Relaxed structures from a DFT study of the reaction Zr-O + H2O → Zr-OH + H-O of one molecule with one Zr-O bond in amorphous ZrSiO4

They can include metastable forms, forms that only their symmetry keeps from distorting, and reference structures, such as a clean host or a free molecule. Many lattices were held, and may come from another functional. Learned potentials proposed many of the starting structures, and made any amorphous part.

A cell of the film after the reaction (2 H, 73 O, 18 Si and 18 Zr atoms), relaxed in r2SCAN+rVV10:
111
Lattice="11.027 0.1144 0.3811 0.112 11.259 0.0168 0.3667 0.0094 11.611" pbc="T T T"
Zr 6.839 9.588 0.274
Zr 1.824 8.193 0.524
Si 8.876 4.522 0.734
Zr 9.847 7.764 0.825
O 6.358 1.729 0.936
O 3.088 1.916 0.882
O 5.006 10.362 0.85
Zr 10.165 1.713 0.995
O 2.238 4.227 1.002
O 3.654 7.154 1.136
O 7.433 4.869 1.382
O 0.626 6.557 1.455
O 7.901 8.379 1.528
Zr 3.43 11.114 1.483
O 10.057 3.901 1.747
O 0.167 0.285 1.832
O 11.147 9.079 1.986
O 7.179 10.697 2.111
Si 7.064 1.058 2.188
Zr 0.592 4.827 2.319
O 2.781 9.346 2.251
O 8.617 1.52 2.473
O 5.148 4.329 2.47
Zr 3.467 3.3 2.645
Si 6.442 5.306 2.581
O 5.925 6.843 2.726
O 4.118 1.211 2.954
Zr 4.226 8.029 2.97
O 1.338 2.875 3.062
Si 10.99 10.275 3.051
O 2.437 5.109 3.434
O 8.962 7.358 3.547
Zr 7.63 8.991 3.493
O 9.401 10.225 3.466
O 6.562 1.434 3.745
O 5.397 9.381 3.805
O 7.456 5.12 3.903
O 0.753 9.961 4.097
Si 5.001 1.48 4.306
O 10.158 5.078 4.271
Si 8.786 5.99 4.359
Zr 8.733 0.697 4.548
Si 0.881 2.218 4.502
O 3.417 7.259 4.56
O 10.492 1.587 4.652
O 4.517 2.976 4.687
O 2.169 1.321 4.908
Si 2.57 5.906 4.856
H 6.201 7.174 4.97
O 7.432 10.397 5.136
O 6.815 7.897 5.218
O 1.05 6.319 5.331
H 6.572 5.191 5.423
O 4.728 0.423 5.472
O 0.675 3.363 5.631
Si 0.285 9.982 5.678
O 3.176 4.986 5.982
O 8.718 6.148 5.991
Zr 5.641 9.69 5.97
O 5.986 5.587 6.102
O 9.794 10.65 6.06
O 8.178 1.383 6.318
Zr 10.382 4.859 6.526
Zr 2.822 0.476 6.574
O 1.152 10.96 6.607
Zr 4.708 4.008 6.729
O 11.25 8.638 6.731
O 3.705 9.877 6.727
Si 0.885 7.134 6.803
O 6.435 3.055 7.075
Zr 7.211 7.071 7.298
Si 7.899 2.558 7.411
O 9.04 3.691 7.365
O 5.411 8.096 7.374
O 2.317 7.264 7.475
O 3.611 2.247 7.588
O 8.064 8.815 7.608
Zr 8.451 10.764 7.597
O 6.318 10.921 7.68
O 10.892 6.21 7.895
Zr 3.592 8.476 8.405
O 4.76 4.781 8.545
O 8.041 1.602 8.732
O 7.017 6.055 8.976
O 1.985 9.565 8.962
O 9.858 10.727 8.96
Si 3.677 1.938 9.183
Si 5.779 11.01 9.228
O 2.533 0.764 9.267
O 4.639 9.961 9.453
O 5.132 1.29 9.58
Si 5.945 5.016 9.62
Si 1.989 10.711 10.045
O 6.668 3.655 10.082
O 3.303 3.146 10.171
O 7.092 10.927 10.21
O 3.593 7.637 10.385
Si 9.996 10.719 10.536
O 0.476 11.09 10.565
Zr 7.5 2.022 10.671
O 0.737 7.996 10.877
O 5.278 5.612 10.982
O 9.363 9.38 11.194
Si 4.835 7.111 11.316
O 6.141 8.056 11.296
O 9.151 0.687 11.371
O 1.084 2.405 11.361
O 9.092 3.179 11.437
O 2.68 10.316 11.474
Si 2.56 2.963 11.601
O 9.778 5.936 11.785

A cell of the film with the gas or its products, at a minimum along the reaction's path (2 H, 73 O, 18 Si and 18 Zr atoms), relaxed in r2SCAN+rVV10:
111
Lattice="11.027 0.1144 0.3811 0.112 11.259 0.0168 0.3667 0.0094 11.611" pbc="T T T"
Zr 6.876 9.604 0.344
Zr 1.845 8.151 0.585
Si 8.918 4.503 0.778
O 3.077 1.877 0.925
Zr 9.848 7.766 0.909
O 5.026 10.41 0.855
Zr 10.187 1.69 1.042
O 6.377 1.757 0.969
O 2.246 4.2 1.053
O 3.687 7.112 1.163
O 7.48 4.799 1.458
O 0.65 6.532 1.527
Zr 3.445 11.071 1.546
O 7.924 8.398 1.598
O 0.146 8.945 1.68
O 10.099 3.879 1.785
O 0.183 0.271 1.885
Si 7.076 1.076 2.224
O 7.186 10.72 2.168
O 2.836 9.279 2.314
Zr 0.601 4.807 2.388
O 8.633 1.536 2.513
O 5.155 4.292 2.496
Si 6.448 5.266 2.598
Zr 3.47 3.263 2.67
O 5.95 6.803 2.684
O 4.127 1.192 2.995
Zr 4.287 7.955 3.018
O 1.361 2.851 3.111
Si 11.001 10.266 3.111
O 2.469 5.081 3.483
O 9.417 10.221 3.531
O 8.977 7.306 3.566
Zr 7.643 8.971 3.618
O 6.568 1.482 3.77
O 5.41 9.361 3.81
O 7.394 5.112 3.986
O 0.768 9.966 4.156
Si 5.014 1.468 4.339
O 10.134 5.039 4.317
Si 8.765 5.962 4.403
Zr 8.732 0.713 4.58
Si 0.902 2.202 4.555
O 10.516 1.576 4.709
O 4.512 2.957 4.732
O 3.625 7.103 4.673
Si 2.612 5.848 4.915
O 2.188 1.306 4.972
H 6.413 5.39 5.215
O 7.42 10.507 5.155
O 1.11 6.349 5.335
O 6.94 8.032 5.328
O 4.743 0.417 5.509
H 5.177 6.331 5.594
O 0.709 3.375 5.659
O 5.792 5.655 5.962
O 8.702 6.103 6.035
Zr 5.683 9.667 5.97
O 3.162 4.913 6.067
Si 11.301 10.102 6.11
O 9.784 10.656 6.119
O 8.203 1.447 6.348
Zr 2.835 0.411 6.614
Zr 10.404 4.855 6.563
O 3.707 9.826 6.718
O 1.147 10.953 6.665
Zr 4.646 3.859 6.794
Si 0.925 7.144 6.82
O 11.257 8.635 6.766
O 6.53 3.242 7.02
Zr 7.306 7.226 7.271
Si 7.935 2.622 7.437
O 5.445 8.11 7.426
O 9.133 3.689 7.478
O 2.358 7.267 7.489
O 3.633 2.176 7.666
Zr 8.463 10.845 7.671
O 6.327 10.928 7.715
O 8.153 8.882 7.803
O 10.937 6.214 7.905
Zr 3.622 8.48 8.444
O 4.772 4.731 8.546
O 7.991 1.635 8.745
O 7.024 6.042 8.854
O 2.003 9.562 9.006
O 9.89 10.815 9.016
Si 3.693 1.897 9.277
Si 5.81 11.004 9.271
O 2.545 0.746 9.384
O 4.646 9.978 9.481
O 5.166 1.286 9.646
Si 5.99 5.03 9.579
O 6.717 3.68 10.082
Si 1.998 10.677 10.123
O 3.328 3.135 10.229
O 7.13 10.924 10.24
O 3.618 7.641 10.42
Si 10.006 10.721 10.591
O 0.488 11.063 10.649
Zr 7.516 2.042 10.712
O 5.343 5.644 10.943
O 0.748 7.975 10.95
O 9.379 9.372 11.23
Si 4.87 7.118 11.34
O 9.155 0.683 11.429
O 1.089 2.393 11.385
O 6.16 8.084 11.354
O 9.129 3.175 11.462
O 2.688 10.263 11.546
Si 2.562 2.939 11.647
O 9.788 5.937 11.856

A cell of the film after the reaction (2 H, 73 O, 18 Si and 18 Zr atoms), relaxed in r2SCAN+rVV10:
111
Lattice="11.027 0.1144 0.3811 0.112 11.259 0.0168 0.3667 0.0094 11.611" pbc="T T T"
Zr 6.864 9.612 0.333
Zr 1.838 8.154 0.621
Si 8.92 4.504 0.756
O 5.045 10.487 0.782
O 3.106 1.897 0.914
Zr 10.189 1.683 1.014
O 6.405 1.776 0.965
O 2.266 4.208 1.034
Zr 9.839 7.759 0.972
O 3.668 7.097 1.19
O 7.462 4.796 1.391
O 0.67 6.535 1.543
Zr 3.471 11.097 1.531
O 7.878 8.388 1.598
O 0.162 8.947 1.712
O 10.099 3.873 1.763
O 0.182 0.274 1.874
Si 7.094 1.081 2.217
O 7.187 10.725 2.16
O 2.879 9.306 2.292
Zr 0.628 4.785 2.35
O 8.655 1.529 2.5
O 5.188 4.266 2.499
Si 6.473 5.259 2.578
Zr 3.499 3.27 2.667
O 5.937 6.779 2.675
O 4.17 1.205 2.97
Zr 4.307 7.962 3.044
O 1.379 2.846 3.103
Si 11.013 10.28 3.123
O 2.484 5.074 3.476
O 9.048 7.294 3.466
O 9.426 10.224 3.536
Zr 7.645 8.962 3.594
O 6.602 1.489 3.771
O 5.441 9.368 3.83
O 7.48 5.103 3.91
O 0.775 9.971 4.167
Si 5.042 1.461 4.329
O 10.184 5.006 4.284
Si 8.832 5.958 4.321
Si 0.931 2.175 4.537
Zr 8.754 0.716 4.57
O 3.468 7.217 4.644
O 10.54 1.553 4.696
O 4.528 2.941 4.739
O 2.209 1.263 4.927
Si 2.604 5.868 4.897
O 7.44 10.52 5.146
O 6.946 7.982 5.245
H 6.452 5.336 5.275
O 1.076 6.292 5.348
O 4.765 0.363 5.453
O 0.727 3.319 5.674
Si 0.289 9.976 5.742
O 3.204 4.973 6.048
O 8.807 6.16 5.953
Zr 5.804 9.676 6.023
O 6.016 5.53 6.133
O 9.795 10.64 6.148
O 8.256 1.418 6.364
Zr 10.431 4.823 6.525
Zr 2.9 0.42 6.582
H 4.77 7.15 6.608
O 1.217 10.901 6.666
Zr 4.737 3.944 6.756
Si 0.887 7.115 6.813
O 11.22 8.607 6.754
O 3.815 9.85 6.822
O 6.45 3.005 7.149
Zr 7.286 7.025 7.123
O 5.204 7.767 7.236
O 9.045 3.741 7.396
Si 7.938 2.579 7.457
O 2.307 7.279 7.502
O 3.646 2.181 7.638
O 7.64 8.96 7.555
Zr 8.424 10.84 7.657
O 6.289 11.103 7.69
O 10.905 6.181 7.902
O 4.783 4.763 8.549
Zr 3.502 8.508 8.517
O 8.121 1.612 8.771
O 7.029 6.086 8.863
O 9.835 10.627 9.01
O 1.938 9.58 9.053
Si 3.693 1.911 9.243
Si 5.814 11.022 9.254
O 2.551 0.744 9.363
O 4.751 9.874 9.423
Si 5.996 5.053 9.581
O 5.134 1.265 9.692
O 6.739 3.697 10.056
Si 1.965 10.729 10.146
O 3.319 3.144 10.201
O 7.15 10.909 10.192
O 3.597 7.641 10.454
Si 9.973 10.694 10.59
O 0.446 11.11 10.626
Zr 7.521 2.056 10.703
O 5.346 5.649 10.952
O 0.731 7.984 10.992
O 9.376 9.366 11.29
O 9.13 0.675 11.404
O 1.111 2.381 11.389
O 9.148 3.175 11.433
Si 4.855 7.111 11.373
O 6.132 8.09 11.389
O 2.675 10.303 11.543
Si 2.583 2.945 11.632
O 9.803 5.946 11.865

A cell of the film with the gas or its products, at a minimum along the reaction's path (2 H, 73 O, 18 Si and 18 Zr atoms), relaxed in r2SCAN+rVV10:
111
Lattice="11.0825 0.2648 -0.0684 0.2659 10.9718 -0.0419 -0.0773 -0.031 11.6373" pbc="T T T"
Zr 0.309 3.404 0.008
O 0.665 8.044 0.41
O 9.692 4.15 0.737
O 4.709 3.512 0.799
O 1.21 5.151 0.9
Si 6.309 6.3 0.927
O 6.263 7.978 1.121
O 2.144 10.038 1.15
O 0.585 1.791 1.423
O 7.699 5.718 1.424
O 2.917 7.451 1.406
O 10.005 10.866 1.362
O 4.281 0.49 1.468
Zr 3.193 4.641 1.487
Si 1.678 8.494 1.564
Zr 5.764 1.975 1.714
O 7.448 3.068 1.671
Si 8.452 4.316 1.773
O 5.085 5.878 1.941
Si 3.344 10.711 2.096
O 7.077 0.291 2.536
O 2.417 3.204 2.637
Si 8.993 11.148 2.556
Si 1.379 2.003 2.854
O 0.931 8.707 2.946
O 3.689 9.371 3.004
Zr 4.309 7.402 3.089
O 2.266 0.641 3.251
O 9.036 4.59 3.273
O 2.934 5.77 3.334
O 9.207 1.511 3.371
O 5.132 2.574 3.471
O 0.474 4.87 3.708
O 9.773 7.2 3.732
O 8.995 9.883 3.674
Si 10.035 5.623 4.008
O 0.435 2.17 4.152
O 6.041 8.228 4.205
O 5.125 10.867 4.331
Si 1.731 5.583 4.418
Zr 10.761 8.843 4.353
Zr 6.985 10.166 4.415
Si 10.172 1.719 4.642
O 1.016 6.972 4.97
O 3.632 7.674 5.016
Zr 3.47 9.82 5.145
Zr 4.894 1.775 5.235
O 10.812 11.204 5.195
O 6.861 1.031 5.506
O 9.947 5.425 5.623
O 5.236 5.498 5.575
O 1.579 9.329 5.596
O 9.427 2.527 5.797
O 2.394 5.202 5.846
Zr 5.628 7.33 6.11
O 3.101 2.796 6.216
O 10.034 8.952 6.426
O 7.29 9.433 6.411
O 3.625 0.478 6.529
O 7.618 4.553 6.53
O 8.071 7.098 6.457
O 5.615 2.971 6.713
Si 8.771 5.612 6.685
Zr 2.071 7.269 6.694
O 4.604 9.089 6.659
Zr 7.69 2.595 6.766
Zr 4.149 4.505 6.878
Si 8.555 8.594 6.998
Zr 0.329 10.465 7.155
Si 2.774 1.635 7.355
O 1.278 1.034 7.455
O 3.756 6.538 7.576
O 0.806 6.304 7.934
O 1.665 8.928 7.93
O 5.986 7.511 8.137
O 9.385 5.624 8.186
O 9.699 0.503 8.281
Zr 5.533 9.539 8.407
O 8.506 2.759 8.571
O 8.576 8.727 8.597
O 3.325 2.204 8.775
O 6.326 0.176 8.917
O 4.731 4.59 8.916
Si 10.731 6.124 8.864
O 3.733 10.072 9.108
Si 9.227 1.591 9.412
Si 2.411 9.185 9.36
Zr 4.662 6.574 9.636
O 10.446 7.419 9.866
O 2.817 7.711 9.954
O 0.314 4.867 10.053
Si 9.319 8.634 10.061
O 1.256 9.89 10.147
H 2.435 0.571 10.31
O 5.514 8.518 10.302
Si 6.609 0.669 10.434
O 10.517 1.951 10.408
Zr 4.119 3.286 10.383
O 8.122 1.186 10.534
O 9.933 10.005 10.525
O 5.567 1.813 10.9
O 3.325 5.477 11.005
O 5.959 5.921 11.025
O 2.012 0.831 11.143
Zr 1.444 6.456 11.101
O 8.113 8.165 11.05
H 2.239 1.796 11.33
O 2.329 3.209 11.357
Si 6.661 8.796 11.426
O 6.754 10.413 11.486
Zr 0.254 10.854 11.586

A cell of the film with the gas or its products, at a minimum along the reaction's path (2 H, 73 O, 18 Si and 18 Zr atoms), relaxed in r2SCAN+rVV10:
111
Lattice="11.0825 0.2648 -0.0684 0.2659 10.9718 -0.0419 -0.0773 -0.031 11.6373" pbc="T T T"
Zr 0.314 3.205 0.035
O 2.609 3.217 -0.024
H 2.534 2.236 0.193
O 0.679 8.224 0.359
O 9.673 4.23 0.514
O 4.856 3.613 0.843
Si 6.258 6.261 0.86
O 1.305 5.11 0.988
O 6.223 7.937 0.981
O 2.097 10.184 1.193
O 9.912 10.913 1.253
O 7.638 5.667 1.374
O 2.89 7.548 1.385
O 4.132 0.721 1.486
O 7.568 2.999 1.58
Si 8.504 4.304 1.63
Zr 3.271 4.62 1.618
Si 1.687 8.616 1.56
Zr 5.821 2.028 1.75
O 0.486 2.314 1.83
O 5.043 5.94 1.924
Si 3.264 10.879 2.175
Si 8.731 0.212 2.582
O 7.086 0.375 2.565
O 0.9 8.771 2.939
O 2.604 3.299 2.998
O 3.612 9.478 3.017
O 9.133 4.558 3.121
Zr 4.303 7.518 3.05
Si 1.393 2.237 3.158
O 2.973 5.907 3.344
O 2.176 0.76 3.353
O 9.35 1.466 3.39
O 5.312 2.732 3.505
O 8.973 9.883 3.595
O 0.543 4.931 3.665
O 9.742 7.138 3.758
O 6.137 8.221 3.905
Si 10.073 5.554 3.958
O 5.051 11.051 4.168
Zr 10.668 8.827 4.28
Si 1.764 5.681 4.399
Zr 6.909 10.222 4.416
O 0.467 2.248 4.491
Si 10.206 1.653 4.746
O 1.062 7.078 4.921
O 3.808 7.786 5.077
Zr 4.816 1.881 5.2
Zr 3.597 9.855 5.186
O 10.875 11.099 5.208
O 6.734 1 5.573
O 10.014 5.241 5.56
O 5.229 5.586 5.595
O 2.385 5.262 5.823
Zr 6.023 7.328 5.831
O 9.345 2.346 5.893
O 1.826 9.37 5.944
O 7.749 9.307 6.099
O 5.37 9.39 6.118
O 3.071 2.818 6.343
O 7.642 4.471 6.447
O 8.253 6.935 6.444
O 10.315 8.755 6.389
O 3.741 0.493 6.66
O 5.562 3.039 6.679
Si 8.882 5.407 6.674
Zr 7.579 2.525 6.797
Zr 1.899 7.283 6.783
Zr 4.104 4.608 6.887
Si 8.818 8.434 6.886
Zr 0.371 10.453 7.214
Si 2.838 1.629 7.48
O 1.35 0.991 7.568
O 0.634 6.163 7.845
O 3.434 6.445 7.798
O 5.824 7.471 7.833
Zr 5.498 9.491 8.136
O 9.634 0.505 8.196
O 9.426 5.307 8.204
O 1.137 8.71 8.233
O 3.585 9.424 8.415
O 8.658 8.551 8.477
O 8.182 2.603 8.68
O 6.057 0.13 8.944
O 3.357 2.193 8.927
O 4.795 4.612 8.88
Si 10.739 5.905 8.908
Si 2.293 9.065 9.324
Si 9.066 1.461 9.4
Zr 4.537 6.601 9.602
O 10.363 7.16 9.954
Si 9.359 8.49 9.951
O 0.467 4.741 10.074
O 2.717 7.709 10.12
O 5.55 8.468 10.098
O 10.203 9.801 10.203
O 1.718 10.251 10.157
Si 6.47 0.577 10.44
O 10.276 1.873 10.421
Zr 4.276 3.378 10.404
O 8.059 0.747 10.457
H 1.724 1.037 10.565
O 5.648 1.876 10.924
O 3.3 5.432 10.959
O 5.885 5.859 10.966
O 8.116 8.312 10.971
Zr 1.41 6.399 11.212
Si 6.594 8.779 11.315
O 1.349 1.266 11.437
O 6.475 10.378 11.521
Zr 0.182 10.661 11.504

A cell of the film after the reaction (2 H, 73 O, 18 Si and 18 Zr atoms), relaxed in r2SCAN+rVV10:
111
Lattice="11.0825 0.2648 -0.0684 0.2659 10.9718 -0.0419 -0.0773 -0.031 11.6373" pbc="T T T"
Zr 0.453 3.286 0.059
O 0.717 8.21 0.282
O 11.082 1.545 0.613
O 4.463 3.356 0.58
O 9.897 4.169 0.904
O 1.974 4.825 0.88
Si 6.275 6.314 0.872
O 6.243 8.01 1.02
O 7.705 5.703 1.247
O 2.054 10.14 1.234
O 9.717 10.441 1.169
Zr 5.882 1.872 1.341
O 4.153 0.565 1.429
O 2.831 7.467 1.4
H 10.63 1.574 1.481
O 7.508 3.063 1.51
Si 1.641 8.56 1.579
Si 8.494 4.338 1.699
O 5.093 5.847 1.931
O 1.741 2.707 2.065
Zr 3.442 4.022 2.175
Si 3.29 10.753 2.153
O 7.077 0.335 2.497
Si 8.956 10.975 2.461
O 0.792 8.684 2.923
O 5.129 2.788 2.983
O 3.58 9.335 2.969
O 9.556 1.265 3.103
Zr 4.246 7.36 3.069
O 8.92 4.648 3.251
O 2.901 5.737 3.38
O 2.268 0.549 3.489
Si 1.736 2.133 3.582
O 0.431 4.975 3.625
O 8.907 9.841 3.678
O 9.665 7.201 3.937
Si 9.963 5.601 4.03
O 5.964 8.187 3.985
O 5.053 10.938 4.009
O 2.961 3.016 4.2
O 0.395 2.151 4.444
Si 1.643 5.68 4.43
Zr 10.699 8.876 4.431
Zr 6.871 10.122 4.361
Si 10.11 1.56 4.625
Zr 4.801 1.861 4.781
O 0.97 7.074 4.983
O 3.606 7.792 5.041
Zr 3.443 9.93 5.091
O 5.122 5.607 5.329
O 10.781 11.098 5.257
O 6.66 0.947 5.415
O 9.083 2.32 5.571
O 10.016 5.166 5.588
O 1.65 9.358 5.809
O 2.265 5.305 5.861
Zr 5.552 7.384 5.923
O 3.467 0.881 6.144
O 7.477 9.085 6.076
O 5.388 3.034 6.281
O 5 9.474 6.314
O 7.633 4.488 6.525
O 10.158 8.896 6.569
Zr 7.428 2.539 6.666
Zr 4.032 4.586 6.774
Si 8.967 5.311 6.792
O 8.457 6.854 6.812
Zr 1.927 7.304 6.814
Si 8.654 8.431 6.966
O 2.677 3.173 7.197
Zr 0.373 10.447 7.324
Si 2.888 1.617 7.538
O 3.703 6.64 7.505
O 1.508 0.788 7.744
O 5.981 7.496 7.921
O 0.821 6.264 8.103
O 9.851 0.832 8.227
O 9.762 4.95 8.164
O 1.506 8.87 8.24
Zr 5.776 9.552 8.238
O 8.048 2.646 8.532
O 8.243 8.903 8.478
O 4.941 4.561 8.65
O 3.892 9.838 8.721
O 6.48 0.226 8.849
O 3.889 1.683 8.83
Si 10.753 5.928 8.98
Si 9.268 1.911 9.307
Zr 4.741 6.596 9.445
Si 2.56 9.281 9.439
O 9.827 7.122 9.548
Si 9.151 8.533 9.805
O 10.232 9.7 9.902
O 10.438 2.752 10.01
Zr 4.178 3.241 10.117
O 2.992 7.831 10.131
O 5.679 8.566 10.145
H 2.042 1.753 10.22
Si 6.852 0.739 10.323
O 3.299 5.286 10.328
O 1.757 10.369 10.307
O 0.383 5.088 10.406
O 8.444 1.055 10.489
O 2.192 2.619 10.643
O 5.914 1.984 10.811
O 5.835 5.939 10.988
O 8.166 8.423 11.068
Zr 1.888 6.302 11.259
Si 6.656 8.912 11.384
Zr 11.163 10.54 11.416
O 6.722 10.566 11.453

A cell of the film with the gas or its products, at a minimum along the reaction's path (2 H, 73 O, 18 Si and 18 Zr atoms), relaxed in r2SCAN+rVV10:
111
Lattice="11.0825 0.2648 -0.0684 0.2659 10.9718 -0.0419 -0.0773 -0.031 11.6373" pbc="T T T"
O 0.657 8.309 0.422
O 9.835 4.191 0.496
O 4.791 3.481 0.659
Si 6.345 6.263 0.809
O 1.269 5.082 0.875
O 6.341 7.936 1.012
O 2.234 10.203 1.082
O 9.94 10.815 1.237
O 4.316 0.624 1.329
O 0.696 1.749 1.318
Zr 3.301 4.628 1.322
O 7.729 5.638 1.276
O 7.678 2.984 1.405
O 2.826 7.538 1.446
Zr 5.96 1.97 1.548
Si 8.605 4.285 1.545
Si 1.715 8.704 1.577
O 5.104 5.893 1.835
Si 3.455 10.813 2.034
O 7.095 0.27 2.454
Si 8.99 11.119 2.474
O 2.498 3.188 2.642
Si 1.413 1.985 2.779
O 3.778 9.44 2.9
Zr 4.351 7.456 3.015
O 0.991 9.016 2.959
O 9.2 4.538 3.053
O 2.357 0.679 3.23
O 9.252 1.452 3.299
O 5.591 2.644 3.316
O 3.047 5.776 3.281
O 9.835 7.143 3.596
O 8.985 9.845 3.569
O 0.604 4.929 3.662
H 3.141 3.399 3.93
Si 10.121 5.564 3.882
O 6.159 8.212 3.978
O 0.439 2.164 4.057
O 5.196 10.999 4.107
Zr 10.713 8.825 4.214
Zr 6.99 10.146 4.348
H 4.386 4.283 4.417
Si 1.81 5.737 4.352
Si 10.208 1.654 4.58
O 3.77 3.59 4.753
O 1.123 7.156 4.816
O 3.777 7.802 4.981
Zr 3.563 9.976 5.05
Zr 5.101 1.851 5.059
O 10.918 11.13 5.07
O 6.942 1 5.485
O 9.991 5.319 5.487
O 5.254 5.596 5.581
O 9.454 2.399 5.779
O 2.385 5.421 5.827
Zr 5.811 7.392 5.919
O 1.847 9.406 5.874
O 3.483 0.887 6.186
O 7.572 9.342 6.195
O 10.213 8.835 6.27
O 5.085 9.464 6.271
O 8.19 6.979 6.368
O 7.687 4.451 6.45
Si 8.868 5.484 6.611
O 5.566 2.949 6.709
Zr 2.012 7.38 6.716
Zr 7.708 2.522 6.789
Si 8.744 8.466 6.843
Zr 4.016 4.554 6.923
Zr 0.332 10.459 7.111
O 2.63 3.165 7.249
Si 2.786 1.592 7.543
O 1.348 0.853 7.647
O 3.59 6.559 7.719
O 0.682 6.336 7.753
O 5.95 7.554 7.943
O 9.47 5.47 8.124
O 9.642 0.531 8.15
O 1.191 8.879 8.208
Zr 5.567 9.511 8.251
O 8.774 8.574 8.436
O 3.643 9.663 8.534
O 8.464 2.747 8.627
Si 10.807 6.034 8.805
O 3.681 1.51 8.907
O 6.753 11 8.852
O 4.544 4.509 8.994
Si 2.308 9.268 9.342
Si 9.291 1.571 9.351
Zr 4.496 6.579 9.664
O 0.521 4.843 9.949
O 10.48 7.254 9.92
Si 9.414 8.533 9.926
O 2.66 7.827 10.067
O 5.495 8.529 10.21
O 10.63 1.894 10.298
Zr 4.176 2.929 10.254
O 10.194 9.868 10.271
O 1.722 10.425 10.255
Si 6.775 0.552 10.39
O 8.316 0.994 10.519
O 5.821 1.767 10.84
O 5.956 5.947 10.904
O 8.157 8.195 10.886
O 3.275 5.689 11.12
O 2.43 3.096 11.226
Zr 1.382 6.553 11.219
Si 6.682 8.751 11.308
Zr 0.404 3.31 11.464
O 6.809 10.355 11.472
Zr 0.209 10.768 11.521

A cell of the film with the gas or its products, at a minimum along the reaction's path (2 H, 73 O, 18 Si and 18 Zr atoms), relaxed in r2SCAN+rVV10:
111
Lattice="11.0825 0.2648 -0.0684 0.2659 10.9718 -0.0419 -0.0773 -0.031 11.6373" pbc="T T T"
O 0.688 8.293 0.408
O 9.847 4.157 0.51
O 4.791 3.517 0.653
O 1.278 5.106 0.849
Si 6.386 6.286 0.809
O 6.392 7.957 1.008
O 2.284 10.18 1.061
O 9.932 10.813 1.208
O 4.354 0.608 1.331
O 0.677 1.693 1.264
Zr 3.314 4.676 1.337
O 7.772 5.657 1.272
O 7.657 3.016 1.475
O 2.861 7.522 1.459
Zr 5.93 2.015 1.578
Si 8.625 4.293 1.563
Si 1.749 8.691 1.56
O 5.144 5.92 1.83
Si 3.486 10.798 2.03
O 7.106 0.323 2.471
O 2.457 3.187 2.499
Si 9.003 11.135 2.455
Si 1.412 1.964 2.708
O 1.009 9.021 2.932
O 3.801 9.435 2.917
Zr 4.39 7.453 3.032
O 9.239 4.552 3.062
O 2.365 0.686 3.188
O 9.296 1.46 3.271
O 5.405 2.74 3.307
O 3.093 5.765 3.289
O 9.88 7.149 3.585
O 9.005 9.864 3.555
O 0.653 4.932 3.677
H 3.028 3.314 3.854
Si 10.169 5.573 3.884
O 0.474 2.174 4.017
O 6.191 8.239 3.969
O 5.198 11.035 4.103
Zr 10.741 8.839 4.19
Zr 7.007 10.192 4.349
Si 1.862 5.748 4.355
Si 10.245 1.662 4.555
O 3.313 3.209 4.837
O 1.174 7.17 4.807
Zr 5.056 1.899 5.041
O 3.825 7.806 5.008
Zr 3.622 9.965 5.072
O 10.961 11.146 5.059
H 2.545 3.09 5.446
O 6.943 1.048 5.456
O 10.037 5.343 5.491
O 5.293 5.629 5.642
O 9.488 2.417 5.747
O 2.434 5.413 5.828
Zr 5.895 7.415 5.918
O 1.893 9.418 5.884
O 7.651 9.382 6.165
O 3.544 0.839 6.262
O 10.277 8.836 6.257
O 5.177 9.479 6.26
O 7.714 4.478 6.403
O 8.227 7.007 6.353
Si 8.894 5.505 6.595
Zr 7.729 2.549 6.736
O 5.57 2.999 6.667
Zr 2.033 7.388 6.723
Si 8.8 8.494 6.826
Zr 4.093 4.599 6.924
Zr 0.377 10.466 7.104
O 2.667 3.144 7.236
Si 2.835 1.574 7.591
O 1.383 0.858 7.678
O 0.688 6.333 7.733
O 3.585 6.572 7.754
O 5.966 7.575 7.946
O 9.674 0.523 8.132
O 9.469 5.483 8.118
O 1.219 8.876 8.215
Zr 5.585 9.538 8.259
O 8.812 8.595 8.417
O 3.66 9.68 8.523
O 8.493 2.746 8.572
Si 10.812 6.042 8.788
O 3.726 1.527 8.949
O 6.755 11.029 8.873
O 4.598 4.534 8.976
Si 9.314 1.577 9.318
Si 2.333 9.283 9.347
Zr 4.525 6.607 9.669
O 0.519 4.844 9.93
O 10.504 7.268 9.9
Si 9.443 8.552 9.911
O 2.701 7.855 10.086
O 5.524 8.557 10.213
O 1.74 10.445 10.248
O 10.652 1.91 10.264
Zr 4.202 2.978 10.27
O 10.219 9.885 10.262
Si 6.795 0.584 10.41
O 8.338 1.03 10.498
O 5.842 1.793 10.883
O 5.985 5.964 10.905
O 8.185 8.204 10.863
O 3.294 5.681 11.094
O 2.429 3.094 11.183
Zr 1.397 6.555 11.184
Si 6.722 8.773 11.305
Zr 0.421 3.318 11.442
O 6.859 10.372 11.481
Zr 0.229 10.797 11.515
